Relaxed crystal structures

Hf3ZrCN3 (Pm-3m), relaxed in r2SCAN:
{"group": "Pm-3m", "cell": {"a": 4.569}, "sites": [["Hf", "3c", 0, 0.5, 0.5], ["Zr", "1a", 0, 0, 0], ["C", "1b", 0.5, 0.5, 0.5], ["N", "3d", 0.5, 0, 0]]}

Na5CN2 (R-3m), relaxed in r2SCAN:
{"group": "R-3m", "cell": {"a": 4.138, "c": 38.712}, "sites": [["Na", "6c", 0, 0, 0.2929], ["Na", "6c", 0, 0, 0.0976], ["Na", "3b", 0, 0, 0.5], ["C", "3a", 0, 0, 0], ["N", "6c", 0, 0, 0.032]]}

Na5CN2 (P-3m1), relaxed in r2SCAN:
{"group": "P-3m1", "cell": {"a": 3.958, "c": 16.495}, "sites": [["Na", "2d", "1/3", "2/3", 0.101], ["Na", "2d", "2/3", "1/3", 0.3228], ["Na", "1b", 0, 0, 0.5], ["C", "1a", 0, 0, 0], ["N", "2c", 0, 0, 0.0749]]}

Zr3CN2 (P-3m1), relaxed in PBEsol:
{"group": "P-3m1", "cell": {"a": 3.252, "c": 7.941}, "sites": [["Zr", "2d", "1/3", "2/3", 0.1655], ["Zr", "1b", 0, 0, 0.5], ["C", "1a", 0, 0, 0], ["N", "2d", "2/3", "1/3", 0.3387]]}

Hf3CN2 (P-3m1), relaxed in r2SCAN:
{"group": "P-3m1", "cell": {"a": 3.234, "c": 7.896}, "sites": [["Hf", "2d", "1/3", "2/3", 0.163], ["Hf", "1b", 0, 0, 0.5], ["C", "1a", 0, 0, 0], ["N", "2d", "2/3", "1/3", 0.3403]]}

Zr2NbCN2 (P3m1), relaxed in PBEsol:
{"group": "P3m1", "cell": {"a": 3.204, "c": 7.819}, "sites": [["C", "1a", 0, 0, 0], ["Nb", "1b", "1/3", "2/3", 0.1562], ["N", "1c", "2/3", "1/3", 0.3218], ["Zr", "1a", 0, 0, 0.485], ["N", "1b", "1/3", "2/3", 0.6526], ["Zr", "1c", "2/3", "1/3", 0.8307]]}

Hf2Zr2CN3 (R-3m), relaxed in PBEsol:
{"group": "R-3m", "cell": {"a": 3.22, "c": 31.59}, "sites": [["Hf", "6c", 0, 0, 0.3745], ["Zr", "6c", 0, 0, 0.1256], ["C", "3a", 0, 0, 0], ["N", "6c", 0, 0, 0.2501], ["N", "3b", 0, 0, 0.5]]}
